Relaxed point defects in Ba3InScO5Cu2Te2 (C2/m)

Each is one defect in a periodic cell, named by the atoms that it adds and removes. Nearby atoms may have rearranged, and its site needn't be the most stable one. Unless it was free, the lattice is the bulk crystal's, which may come from another functional.

In in place of one O atom (Ba18Cu12In7O29Sc6Te12, charge +3), loosely relaxed in r2SCAN:
84
Lattice="1.1562 -4.2683 -8.45 -1.1562 -8.5367 8.45 -14.6753 -6.4025 -0.1014" pbc="T T T"
O -1.411 -6.39 -6.66
In -11.824 -10.534 -6.494
O 0.799 -4.21 -6.496
O -11.512 -8.501 -6.147
Te -8.175 -10.673 -5.644
Cu -6.629 -8.592 -5.188
Ba -3.464 -6.392 -4.821
O -1.747 -8.521 -4.587
O -1.619 -4.262 -4.568
Ba 0.066 -6.542 -4.321
In -11.859 -11.506 -3.935
Ba -10.102 -8.454 -3.775
Ba -9.411 -13.189 -3.609
Cu -6.857 -10.621 -3.403
Cu -6.889 -6.387 -3.354
Te -5.391 -8.522 -2.89
Te -5.319 -4.301 -2.873
O -1.992 -6.394 -2.46
O -1.935 -10.665 -2.428
In -1.808 -8.539 -2.41
In -1.778 -4.254 -2.395
O -14.362 -14.864 -2.327
O -12.017 -12.549 -2.072
O -14.38 -10.602 -2.069
Sc -12.444 -14.955 -1.999
O -12.088 -8.549 -1.927
Te -8.752 -10.683 -1.48
Sc -12.537 -10.462 -1.511
Te -8.688 -6.438 -1.432
Te -8.476 -15.084 -1.283
Cu -7.21 -8.592 -0.982
Cu -7.194 -12.795 -0.87
Cu -7.07 -4.47 -0.923
Ba -3.962 -10.658 -0.562
Ba -3.95 -6.406 -0.541
Ba -4.013 -2.128 -0.537
O -2.301 -12.801 -0.303
O -2.212 -8.533 -0.294
O -2.265 -4.261 -0.274
Ba -0.128 -10.581 -0.106
Ba -0.131 -6.436 0.045
Ba -0.292 -2.074 -0.008
O -12.447 -14.83 0.107
O -12.282 -6.432 0.061
Ba -10.718 -17.024 0.367
O -12.427 -10.517 0.433
Ba -10.733 -12.807 0.454
Ba -10.619 -8.493 0.507
Cu -7.357 -10.652 0.703
Cu -7.477 -6.385 0.886
Cu -7.363 -14.861 1.053
Te -5.957 -8.51 1.306
Te -5.892 -12.746 1.358
Te -5.94 -4.284 1.377
Sc -2.326 -12.75 1.81
O -2.587 -10.652 1.783
Sc -2.293 -8.543 1.824
O -2.524 -6.409 1.787
Sc -2.328 -4.301 1.811
O -0.354 -8.56 2.082
O -0.392 -4.209 2.215
In -12.962 -14.899 2.26
O -12.753 -12.765 2.346
In -13.003 -10.609 2.461
Te -9.09 -10.801 2.687
O -12.706 -8.371 2.685
Te -9.286 -14.974 2.791
Cu -7.707 -8.524 3.206
Cu -7.7 -12.969 3.289
Ba -4.533 -10.646 3.678
Ba -4.532 -6.419 3.671
O -2.795 -8.537 3.881
Ba -0.711 -10.583 4.2
Ba -0.657 -6.456 4.2
O -13.027 -14.944 4.438
O -12.759 -10.583 4.556
Ba -11.307 -12.831 4.68
Cu -7.934 -10.785 5.041
Te -6.612 -8.528 5.563
O -3.147 -10.66 6.034
In -2.94 -8.529 6.047
O -15.531 -14.971 6.243
Sc -13.597 -14.934 6.447
O -13.365 -12.758 6.504

In in place of one O atom (Ba18Cu12In7O29Sc6Te12, charge -1), loosely relaxed in r2SCAN:
84
Lattice="1.1562 -4.2683 -8.45 -1.1562 -8.5367 8.45 -14.6753 -6.4025 -0.1014" pbc="T T T"
O -1.529 -6.372 -6.653
Sc -1.138 -4.266 -6.609
O 0.812 -4.27 -6.348
In -11.778 -10.673 -6.168
O -11.216 -8.678 -6.108
Te -8.054 -10.68 -5.669
Cu -6.612 -8.554 -5.091
Ba -3.375 -6.409 -4.796
O -1.652 -8.538 -4.567
O -1.694 -4.259 -4.578
Ba 0.547 -6.33 -4.235
Ba 0.534 -2.153 -4.174
O -11.902 -10.669 -3.989
Ba -10.138 -12.776 -3.694
Ba -10.131 -8.563 -3.715
Cu -6.772 -6.406 -3.459
Cu -6.78 -10.654 -3.412
Te -5.304 -8.526 -2.828
Te -5.333 -4.265 -2.837
O -2.046 -10.688 -2.411
In -1.902 -8.534 -2.409
O -2.042 -6.379 -2.443
In -1.864 -4.224 -2.43
O 0.209 -8.538 -2.115
O 0.231 -4.204 -2.124
Sc -12.486 -14.941 -1.957
Sc -12.48 -10.63 -1.966
O -12.274 -12.771 -1.873
O -12.163 -8.538 -1.915
Te -8.622 -14.952 -1.494
Te -8.589 -10.682 -1.47
Te -8.595 -6.399 -1.518
Cu -7.188 -12.834 -0.88
Cu -7.177 -8.538 -0.896
Cu -7.17 -4.266 -0.888
Ba -3.968 -10.658 -0.48
Ba -0.19 -6.373 -0.52
Ba -3.971 -2.149 -0.477
Ba -3.929 -6.388 -0.432
O -2.281 -12.807 -0.267
O -2.241 -8.529 -0.264
O -2.221 -4.257 -0.263
Ba -0.037 -2.106 -0.07
O -12.257 -15.04 0.044
Ba -0.042 -10.749 -0.004
O -12.324 -10.577 0.049
O -12.456 -6.413 0.153
Ba -10.685 -17.112 0.332
Ba -10.741 -12.801 0.383
Ba -10.679 -8.52 0.351
Cu -7.459 -14.943 0.813
Cu -7.444 -6.382 0.794
Cu -7.453 -10.669 0.856
Te -5.978 -12.805 1.389
Te -5.981 -8.519 1.382
Te -5.973 -4.266 1.393
O -2.68 -10.694 1.783
O -2.53 -6.397 1.813
Sc -2.132 -8.581 1.858
Sc -2.139 -4.215 1.864
O -0.292 -9.221 2.098
O -0.298 -3.582 2.112
In -13.623 -12.808 2.201
In -12.816 -15.216 2.285
In -12.823 -10.395 2.301
O -12.373 -8.399 2.37
Te -9.236 -14.962 2.772
Te -9.242 -10.671 2.793
Cu -7.794 -12.815 3.347
Cu -7.766 -8.552 3.358
Ba -4.539 -10.646 3.639
Ba -4.489 -6.41 3.609
O -2.787 -8.539 3.882
O -12.973 -15.04 4.592
O -12.912 -10.571 4.616
Ba -11.345 -12.814 4.691
Ba -0.9 -6.427 4.673
Cu -7.957 -10.66 5.033
Te -6.475 -8.526 5.619
O -3.231 -10.669 6.016
In -3.033 -8.576 6.065
O -0.93 -8.599 6.334
Sc -13.642 -14.981 6.501
O -13.413 -12.844 6.468

In in place of one O atom (Ba18Cu12In7O29Sc6Te12, charge -3), loosely relaxed in r2SCAN:
84
Lattice="1.1562 -4.2683 -8.45 -1.1562 -8.5367 8.45 -14.6753 -6.4025 -0.1014" pbc="T T T"
O -1.717 -6.347 -6.712
Sc -1.174 -4.286 -6.691
O 0.796 -4.262 -6.601
In -11.865 -10.681 -6.206
O -11.399 -8.645 -6.134
Te -8.063 -10.666 -5.683
Cu -6.634 -8.483 -5.165
Ba -3.342 -6.296 -4.652
O -1.413 -4.287 -4.687
O -1.763 -8.528 -4.551
Ba 0.43 -2.254 -4.16
Ba 0.454 -6.259 -4.059
O -11.998 -10.652 -4.03
Ba -10.231 -8.532 -3.775
Ba -10.176 -12.788 -3.735
Cu -6.777 -10.664 -3.47
Cu -6.979 -6.564 -3.445
Te -5.324 -8.53 -2.867
Te -5.762 -4.311 -2.929
O -2.05 -10.686 -2.475
In -1.748 -8.607 -2.381
In -2.022 -4.26 -2.395
O -14.336 -15.188 -2.282
O -1.719 -6.547 -2.332
O 0.203 -4.257 -2.079
Sc -12.411 -15.002 -1.959
Sc -12.536 -10.64 -1.967
O -12.227 -12.778 -1.942
O -12.219 -8.523 -1.949
Te -8.57 -10.587 -1.505
Te -8.506 -14.848 -1.352
Te -8.641 -6.514 -1.331
Cu -7.084 -12.671 -0.966
Cu -7.064 -8.527 -0.853
Cu -7.24 -4.314 -0.753
Ba -3.996 -10.701 -0.556
Ba -3.934 -2.216 -0.627
Ba -3.811 -6.334 -0.527
O -2.35 -12.808 -0.358
O -2.307 -8.592 -0.272
Ba -0.042 -10.759 -0.081
Ba -0.102 -6.305 -0.14
O -2.052 -4.269 -0.065
Ba -0.098 -2.125 -0.143
O -12.341 -14.976 0.086
O -12.456 -10.604 0.065
Ba -10.557 -12.767 0.171
O -12.415 -6.407 0.153
Ba -10.715 -17.08 0.417
Ba -10.797 -8.543 0.375
Cu -7.425 -10.677 0.854
Cu -7.329 -6.425 0.902
Cu -7.422 -15.01 1.027
Te -5.94 -12.833 1.352
Te -5.845 -8.561 1.395
Te -5.859 -4.283 1.409
O -2.821 -10.746 1.753
Sc -2.329 -8.661 1.823
O -2.34 -6.44 1.855
Sc -2.285 -4.093 1.91
O -0.489 -9.193 2.102
In -13.132 -15.203 2.222
In -13.134 -10.363 2.303
O -0.468 -3.501 2.259
O -12.469 -8.416 2.378
In -12.456 -12.788 2.488
Te -9.332 -10.624 2.693
Te -9.376 -14.95 2.754
Cu -7.897 -12.798 3.117
Cu -7.771 -8.569 3.232
Ba -4.488 -6.402 3.622
Ba -4.498 -10.802 3.76
O -2.898 -8.566 3.84
Ba -0.76 -6.435 4.271
O -12.865 -14.916 4.575
O -12.777 -10.683 4.612
Cu -8.052 -10.573 4.919
Ba -10.918 -12.78 5.046
Te -6.484 -8.54 5.525
O -2.881 -10.554 6.04
In -2.925 -8.502 6.017
O -15.501 -14.74 6.168
Sc -13.564 -14.899 6.477
O -13.15 -12.827 6.592

In in place of one O atom (Ba18Cu12In7O29Sc6Te12, charge +2, atomic moments summing to 0.6 μB), loosely relaxed in r2SCAN:
84
Lattice="1.1562 -4.2683 -8.45 -1.1562 -8.5367 8.45 -14.6753 -6.4025 -0.1014" pbc="T T T"
O -1.406 -6.385 -6.665
O 0.74 -4.168 -6.704
In -11.913 -10.525 -6.472
O -11.522 -8.466 -6.164
Te -8.167 -10.691 -5.627
Cu -6.63 -8.602 -5.19
Ba -3.428 -6.401 -4.827
O -1.742 -8.511 -4.59
O -1.593 -4.247 -4.58
Ba 0.162 -6.498 -4.277
In -11.67 -11.44 -3.965
Ba -10.116 -8.465 -3.757
Ba -9.402 -13.253 -3.587
Cu -6.877 -10.57 -3.374
Cu -6.896 -6.355 -3.331
Te -5.384 -8.489 -2.89
Te -5.293 -4.297 -2.879
O -1.974 -6.381 -2.458
O -1.947 -10.652 -2.432
In -1.806 -8.526 -2.419
In -1.787 -4.244 -2.4
O 0.304 -8.484 -2.243
O -12.169 -12.604 -2.073
O -14.402 -10.56 -2.073
Sc -12.454 -14.929 -2.001
O -12.107 -8.556 -1.921
Sc -12.542 -10.507 -1.553
Te -8.727 -10.719 -1.443
Te -8.706 -6.477 -1.4
Te -8.453 -15.134 -1.271
Cu -7.191 -8.608 -0.961
Cu -7.053 -4.551 -0.953
Cu -7.183 -12.837 -0.837
Ba -3.978 -10.634 -0.57
Ba -3.931 -6.388 -0.527
Ba -4.03 -2.135 -0.541
O -2.406 -12.799 -0.342
O -2.212 -8.513 -0.299
O -2.261 -4.252 -0.268
Ba -0.128 -10.572 -0.113
Ba -0.099 -6.418 0.036
Ba -0.282 -2.069 -0.033
O -12.461 -14.826 0.101
O -12.319 -6.437 0.081
Ba -10.753 -17.044 0.375
Ba -10.744 -12.824 0.436
O -12.44 -10.568 0.402
Ba -10.677 -8.507 0.526
Cu -7.325 -10.641 0.71
Cu -7.477 -6.389 0.913
Cu -7.36 -14.84 1.062
Te -5.93 -8.493 1.319
Te -5.859 -12.742 1.374
Te -5.947 -4.272 1.369
Sc -2.367 -12.743 1.772
O -2.618 -10.632 1.77
Sc -2.297 -8.528 1.825
O -2.521 -6.392 1.792
Sc -2.302 -4.277 1.826
O -0.362 -8.543 2.09
O -0.37 -4.201 2.234
In -12.967 -14.894 2.267
O -12.737 -12.769 2.352
In -12.975 -10.608 2.466
Te -9.06 -10.834 2.684
O -12.6 -8.437 2.677
Te -9.288 -14.986 2.809
Cu -7.705 -8.535 3.202
Cu -7.68 -12.994 3.285
Ba -4.537 -10.626 3.674
Ba -4.526 -6.394 3.664
O -2.809 -8.526 3.88
Ba -0.709 -10.59 4.21
Ba -0.642 -6.446 4.208
O -13.045 -14.937 4.456
O -12.754 -10.641 4.572
Ba -11.316 -12.847 4.708
Cu -7.878 -10.759 5.034
Te -6.611 -8.504 5.568
O -3.169 -10.655 6.023
In -2.967 -8.519 6.043
O -0.884 -8.579 6.353
Sc -13.621 -14.943 6.463
O -13.381 -12.773 6.523

In in place of one O atom (Ba18Cu12In7O29Sc6Te12, charge -2, atomic moments summing to 0.6 μB), loosely relaxed in r2SCAN:
84
Lattice="1.1562 -4.2683 -8.45 -1.1562 -8.5367 8.45 -14.6753 -6.4025 -0.1014" pbc="T T T"
O -1.511 -6.38 -6.649
Sc -1.126 -4.267 -6.606
O 0.824 -4.27 -6.344
In -11.76 -10.674 -6.164
O -11.236 -8.665 -6.122
Te -8.04 -10.683 -5.671
Cu -6.608 -8.543 -5.095
Ba -3.37 -6.413 -4.808
O -1.653 -8.547 -4.568
O -1.697 -4.255 -4.587
Ba -14.084 -12.737 -4.354
Ba 0.57 -2.138 -4.175
O -11.883 -10.66 -3.99
Ba -10.127 -12.762 -3.693
Ba -10.12 -8.566 -3.724
Cu -6.766 -6.401 -3.465
Cu -6.782 -10.657 -3.405
Te -5.31 -8.529 -2.827
Te -5.319 -4.261 -2.841
O -2.097 -6.377 -2.474
O -2.108 -10.689 -2.395
In -1.904 -8.534 -2.409
In -1.863 -4.221 -2.44
O 0.21 -8.538 -2.119
O 0.236 -4.163 -2.148
Sc -12.473 -14.942 -1.955
Sc -12.469 -10.61 -1.966
O -12.301 -12.752 -1.868
O -12.147 -8.539 -1.908
Te -8.635 -14.959 -1.5
Te -8.594 -10.684 -1.458
Te -8.598 -6.385 -1.537
Cu -7.203 -12.84 -0.876
Cu -7.192 -8.532 -0.899
Cu -7.17 -4.258 -0.9
Ba -0.155 -6.354 -0.592
Ba -3.962 -10.653 -0.468
Ba -3.961 -2.155 -0.464
Ba -3.932 -6.385 -0.441
O -2.286 -12.811 -0.257
O -2.24 -8.519 -0.262
O -2.21 -4.261 -0.265
Ba -0.003 -2.123 -0.055
O -12.192 -15.105 0.013
Ba -0.006 -10.743 0.025
O -12.285 -10.503 0.024
O -12.442 -6.419 0.161
Ba -10.672 -17.126 0.327
Ba -10.858 -12.798 0.408
Ba -10.669 -8.511 0.364
Cu -7.464 -14.939 0.799
Cu -7.448 -6.381 0.777
Cu -7.457 -10.668 0.863
Te -5.972 -12.805 1.389
Te -5.986 -8.515 1.377
Te -5.977 -4.267 1.387
O -2.663 -10.687 1.785
O -2.599 -6.399 1.806
Sc -2.109 -8.553 1.859
Sc -2.114 -4.247 1.87
O -14.957 -15.629 1.999
O -14.961 -9.982 2.018
In -13.788 -12.808 2.172
In -12.798 -15.166 2.289
In -12.803 -10.449 2.305
O -12.398 -8.414 2.376
Te -9.229 -14.95 2.767
Te -9.244 -10.679 2.801
Cu -7.789 -12.813 3.354
Cu -7.765 -8.567 3.366
Ba -4.527 -10.639 3.631
Ba -4.494 -6.412 3.619
O -2.779 -8.538 3.889
O -12.946 -15.123 4.629
Ba -11.451 -12.821 4.637
O -12.851 -10.504 4.666
Ba -0.896 -6.448 4.747
Cu -7.958 -10.665 5.043
Te -6.475 -8.528 5.628
O -3.266 -10.668 6.013
In -3.034 -8.577 6.078
O -0.932 -8.638 6.36
Sc -13.631 -15.001 6.506
O -13.441 -12.862 6.456

In in place of one Te atom (Ba18Cu12In7O30Sc6Te11, charge +1), relaxed in r2SCAN:
84
Lattice="1.1562 -4.2683 -8.45 -1.1562 -8.5367 8.45 -14.6753 -6.4025 -0.1014" pbc="T T T"
O -1.319 -6.402 -6.651
Sc -1.028 -4.26 -6.607
O -13.782 -10.661 -6.425
In -11.653 -10.671 -6.125
In -8.365 -10.69 -5.648
Cu -6.589 -8.791 -5.285
Ba -3.299 -6.398 -4.8
O -1.669 -8.545 -4.583
O -1.634 -4.262 -4.58
Ba -14.072 -8.562 -4.337
Ba 0.58 -6.381 -4.256
O -11.912 -10.673 -3.939
Ba -10.28 -12.854 -3.768
Ba -10.263 -8.498 -3.736
Cu -6.806 -10.682 -3.536
Cu -6.897 -6.324 -3.197
Te -5.417 -8.525 -2.944
Te -5.336 -4.247 -2.888
O -1.979 -10.673 -2.453
In -1.744 -8.537 -2.408
O -1.967 -6.399 -2.44
In -1.744 -4.259 -2.397
O -14.361 -14.956 -2.208
O -14.365 -10.679 -2.184
Sc -12.445 -14.948 -1.933
O -12.152 -12.822 -1.896
Sc -12.445 -10.692 -1.932
O -12.158 -8.534 -1.888
Te -8.686 -10.702 -1.605
Te -8.712 -14.945 -1.447
Te -8.657 -6.417 -1.171
Cu -7.194 -8.633 -1.026
Cu -7.183 -4.247 -1.027
Cu -7.228 -12.808 -0.937
Ba -3.915 -6.407 -0.551
Ba -3.877 -10.681 -0.542
Ba -3.875 -2.112 -0.517
O -2.214 -12.8 -0.281
O -2.262 -8.531 -0.295
O -2.275 -4.271 -0.289
Ba -14.666 -17.092 -0.064
Ba -14.656 -8.512 -0.068
Ba -0.018 -6.413 -0.03
O -12.484 -6.4 0.148
O -12.427 -14.921 0.188
O -12.407 -10.704 0.184
Ba -10.838 -17.041 0.432
Ba -10.747 -12.814 0.424
Ba -10.85 -8.571 0.404
Cu -7.463 -10.692 0.713
Cu -7.452 -14.941 0.819
Te -6.004 -12.799 1.34
Te -5.978 -8.57 1.287
Cu -7.431 -6.412 1.253
Te -5.959 -4.254 1.307
O -2.486 -10.664 1.787
Sc -2.251 -8.513 1.829
O -2.614 -6.405 1.77
Sc -2.252 -4.297 1.827
O -0.334 -8.405 2.108
O -0.334 -4.412 2.096
O -12.802 -17.017 2.34
In -12.953 -14.903 2.308
In -12.953 -10.719 2.297
O -12.822 -8.598 2.317
O -12.579 -12.812 2.364
Te -9.197 -10.579 2.755
Te -9.181 -15.051 2.882
Cu -7.758 -8.355 3.18
Cu -7.81 -12.803 3.314
Ba -4.458 -10.666 3.647
Ba -4.492 -6.406 3.654
O -2.836 -8.527 3.858
Ba -0.603 -6.396 4.244
O -12.993 -14.917 4.495
O -13.017 -10.708 4.482
Ba -11.325 -12.824 4.722
Cu -8.036 -10.722 5.075
Te -6.588 -8.548 5.53
O -3.141 -10.663 6.008
In -2.893 -8.537 6.035
O -15.512 -14.916 6.206
Sc -13.605 -14.917 6.52
O -13.289 -12.8 6.576

In in place of one Te atom (Ba18Cu12In7O30Sc6Te11, charge +3), relaxed in r2SCAN:
84
Lattice="1.1562 -4.2683 -8.45 -1.1562 -8.5367 8.45 -14.6753 -6.4025 -0.1014" pbc="T T T"
O -1.415 -6.396 -6.657
Sc -1.097 -4.27 -6.61
O 0.816 -4.283 -6.321
In -11.799 -10.677 -6.144
O -11.589 -8.544 -6.114
Te -8.203 -10.69 -5.672
Cu -6.674 -8.52 -5.267
Ba -3.328 -6.398 -4.781
O -1.677 -8.527 -4.563
O -1.703 -4.267 -4.582
Ba 0.539 -6.417 -4.236
O -11.824 -10.671 -3.955
Ba -10.241 -12.807 -3.778
Ba -10.226 -8.527 -3.782
Cu -6.66 -10.667 -3.704
Cu -6.912 -6.381 -3.427
Te -5.498 -8.551 -2.883
Te -5.43 -4.264 -2.892
O -1.962 -10.667 -2.422
In -1.73 -8.529 -2.386
O -2.009 -6.402 -2.436
In -1.764 -4.265 -2.403
O -14.351 -14.9 -2.206
O -14.383 -10.671 -2.216
Sc -12.436 -14.936 -1.943
O -12.094 -12.789 -1.891
Sc -12.482 -10.672 -1.946
O -12.094 -8.556 -1.89
Te -8.743 -14.987 -1.477
Te -8.726 -6.372 -1.434
In -7.955 -10.686 -1.327
Cu -7.121 -13.138 -0.971
Cu -7.132 -8.246 -0.918
Cu -7.219 -4.259 -0.914
Ba -3.873 -10.667 -0.513
Ba -3.9 -6.388 -0.527
Ba -3.904 -2.135 -0.524
O -2.267 -12.803 -0.286
O -2.272 -8.532 -0.284
O -2.269 -4.262 -0.287
Ba -0.002 -10.675 0.003
Ba -0.025 -6.406 0.014
Ba -0.038 -2.126 0.004
O -12.433 -14.938 0.18
O -12.386 -10.673 0.17
O -12.436 -6.413 0.188
Ba -10.827 -17.075 0.436
Ba -10.813 -12.828 0.422
Ba -10.814 -8.529 0.423
Cu -7.514 -15.012 0.851
Cu -7.48 -6.307 0.868
Te -6.075 -12.794 1.313
Cu -7.4 -10.607 1.275
Te -6.012 -8.491 1.348
Te -5.954 -4.255 1.358
O -2.563 -10.671 1.795
Sc -2.255 -8.535 1.836
O -2.55 -6.399 1.793
Sc -2.262 -4.26 1.831
O -0.342 -8.544 2.113
O -0.339 -4.241 2.089
In -12.955 -14.944 2.292
O -12.753 -12.804 2.313
In -12.955 -10.667 2.283
O -12.712 -8.537 2.331
Te -9.328 -14.94 2.759
Te -9.412 -10.692 2.777
Cu -7.856 -8.614 3.23
Cu -7.856 -12.794 3.294
Ba -4.464 -10.675 3.67
Ba -4.43 -6.386 3.677
O -2.853 -8.535 3.879
Ba -15.246 -12.801 4.122
Ba -0.59 -10.661 4.213
O -13.021 -14.953 4.471
O -13.02 -10.668 4.464
Ba -11.414 -12.827 4.654
Cu -8.081 -10.707 5.036
Te -6.638 -8.528 5.541
O -3.16 -10.664 6.016
In -2.886 -8.537 6.056
O -15.508 -14.977 6.241
Sc -13.594 -14.947 6.516
O -13.32 -12.809 6.549

In in place of one Te atom (Ba18Cu12In7O30Sc6Te11, charge -1), loosely relaxed in r2SCAN:
84
Lattice="1.1562 -4.2683 -8.45 -1.1562 -8.5367 8.45 -14.6753 -6.4025 -0.1014" pbc="T T T"
O -1.308 -6.41 -6.625
Sc -0.995 -4.274 -6.585
O -13.744 -10.673 -6.432
In -11.532 -10.678 -6.132
In -8.255 -10.678 -5.786
Cu -6.651 -8.59 -5.093
Ba -3.298 -6.411 -4.766
O -1.677 -8.558 -4.566
O -1.603 -4.272 -4.555
Ba -14.025 -12.764 -4.356
Ba -14.021 -8.589 -4.354
O -11.977 -10.684 -3.918
Ba -10.217 -12.79 -3.77
Ba -10.21 -8.568 -3.786
Cu -6.962 -10.681 -3.564
Cu -6.793 -6.37 -3.459
Te -5.37 -4.256 -2.853
Te -5.397 -8.555 -2.835
O -1.967 -10.674 -2.423
In -1.747 -8.539 -2.386
O -1.991 -6.405 -2.407
In -1.745 -4.267 -2.373
O -14.356 -14.927 -2.223
O -14.377 -10.701 -2.116
Sc -12.433 -14.941 -1.952
O -12.14 -12.818 -1.891
Sc -12.444 -10.684 -1.911
O -12.158 -8.545 -1.919
Te -8.66 -6.411 -1.581
Te -8.701 -14.943 -1.497
Te -8.697 -10.683 -1.446
Cu -7.223 -12.811 -0.896
Cu -7.237 -8.537 -0.901
Cu -7.237 -4.284 -0.909
Ba -3.875 -10.676 -0.49
Ba -3.954 -6.412 -0.503
Ba -3.888 -2.13 -0.477
O -2.176 -12.811 -0.251
O -2.244 -8.527 -0.262
O -2.283 -4.286 -0.262
Ba -14.61 -17.128 -0.055
Ba -14.602 -8.5 -0.051
Ba -0.027 -6.418 -0.019
O -12.509 -6.405 0.068
O -12.431 -14.935 0.159
O -12.392 -10.692 0.192
Ba -10.781 -17.102 0.352
Ba -10.741 -12.818 0.406
Ba -10.779 -8.517 0.373
Cu -7.442 -14.93 0.752
Cu -7.445 -10.67 0.804
Cu -7.68 -6.377 0.825
Te -5.99 -12.811 1.394
Te -6.043 -8.51 1.397
Te -6.021 -4.278 1.372
O -2.47 -10.674 1.821
O -2.614 -6.408 1.807
Sc -2.251 -4.301 1.847
Sc -2.252 -8.514 1.856
O -0.337 -8.396 2.133
O -0.332 -4.425 2.104
O -12.834 -17.016 2.291
In -12.94 -14.918 2.277
O -12.61 -12.813 2.326
In -12.938 -10.709 2.288
O -12.84 -8.608 2.301
Te -9.219 -15.023 2.728
Te -9.231 -10.594 2.784
Cu -7.82 -12.808 3.323
Cu -7.824 -8.476 3.414
Ba -4.466 -10.669 3.68
Ba -4.546 -6.404 3.691
O -2.866 -8.523 3.874
Ba -0.616 -6.398 4.243
O -12.975 -14.943 4.446
O -13.014 -10.676 4.467
Ba -11.334 -12.808 4.664
Cu -7.974 -10.667 5.056
Te -6.523 -8.521 5.65
O -3.154 -10.676 6.036
O -15.509 -14.936 6.139
In -2.906 -8.545 6.054
Sc -13.591 -14.944 6.453
O -13.31 -12.805 6.512

In in place of one Te atom (Ba18Cu12In7O30Sc6Te11, charge -3), relaxed in r2SCAN:
84
Lattice="1.1562 -4.2683 -8.45 -1.1562 -8.5367 8.45 -14.6753 -6.4025 -0.1014" pbc="T T T"
O -1.295 -6.406 -6.628
Sc -0.968 -4.273 -6.582
O -13.715 -10.67 -6.415
In -11.457 -10.669 -6.117
In -8.301 -10.634 -5.777
Cu -6.919 -8.602 -5.036
Ba -3.311 -6.413 -4.775
O -1.677 -8.553 -4.572
O -1.596 -4.277 -4.559
Ba -13.989 -12.75 -4.358
Ba -13.99 -8.587 -4.354
O -11.98 -10.671 -3.911
Ba -10.17 -12.793 -3.78
Ba -10.175 -8.528 -3.785
Cu -7.135 -10.676 -3.526
Cu -6.835 -6.416 -3.507
Te -5.361 -8.534 -2.858
Te -5.389 -4.254 -2.867
O -1.973 -10.671 -2.43
In -1.773 -8.533 -2.391
O -1.987 -6.396 -2.408
In -1.74 -4.274 -2.374
O -14.369 -14.923 -2.233
O -14.368 -10.709 -2.12
Sc -12.443 -14.937 -1.952
O -12.147 -12.816 -1.896
Sc -12.432 -10.675 -1.913
O -12.189 -8.533 -1.905
Te -8.643 -6.403 -1.556
Te -8.66 -14.917 -1.494
Te -8.712 -10.664 -1.418
Cu -7.174 -12.77 -0.938
Cu -7.186 -8.544 -0.9
Cu -7.212 -4.271 -0.885
Ba -3.892 -10.676 -0.501
Ba -3.987 -6.408 -0.506
Ba -3.901 -2.144 -0.485
O -2.24 -8.525 -0.263
O -2.29 -4.288 -0.265
O -2.159 -12.812 -0.239
Ba -14.588 -17.138 -0.037
Ba -14.58 -8.481 -0.038
Ba -0.025 -6.414 -0.017
O -12.526 -6.39 0.074
O -12.46 -14.92 0.151
O -12.404 -10.688 0.192
Ba -10.728 -17.068 0.391
Ba -10.733 -12.806 0.397
Ba -10.727 -8.514 0.409
Cu -7.458 -14.959 0.802
Cu -7.7 -6.517 0.839
Cu -7.457 -10.68 0.85
Te -5.963 -12.821 1.366
Te -5.978 -8.571 1.393
Te -6.036 -4.291 1.405
O -2.453 -10.677 1.817
Sc -2.259 -8.518 1.849
O -2.62 -6.407 1.801
Sc -2.259 -4.296 1.846
O -0.342 -8.389 2.132
O -0.339 -4.425 2.102
O -12.87 -17.001 2.294
In -12.933 -14.903 2.282
O -12.629 -12.807 2.325
In -12.936 -10.709 2.295
O -12.876 -8.609 2.303
Te -9.31 -14.868 2.705
Te -9.324 -10.691 2.755
Cu -7.796 -12.77 3.306
Cu -8.047 -8.408 3.355
Ba -4.46 -10.679 3.674
Ba -4.568 -6.402 3.674
O -2.858 -8.529 3.868
Ba -0.628 -6.406 4.245
O -12.994 -14.917 4.456
O -13.022 -10.682 4.475
Ba -11.323 -12.799 4.68
Cu -7.985 -10.611 4.991
Te -6.48 -8.544 5.587
O -3.12 -10.692 6.037
O -15.523 -14.919 6.147
In -2.932 -8.55 6.053
Sc -13.599 -14.934 6.471
O -13.315 -12.793 6.526
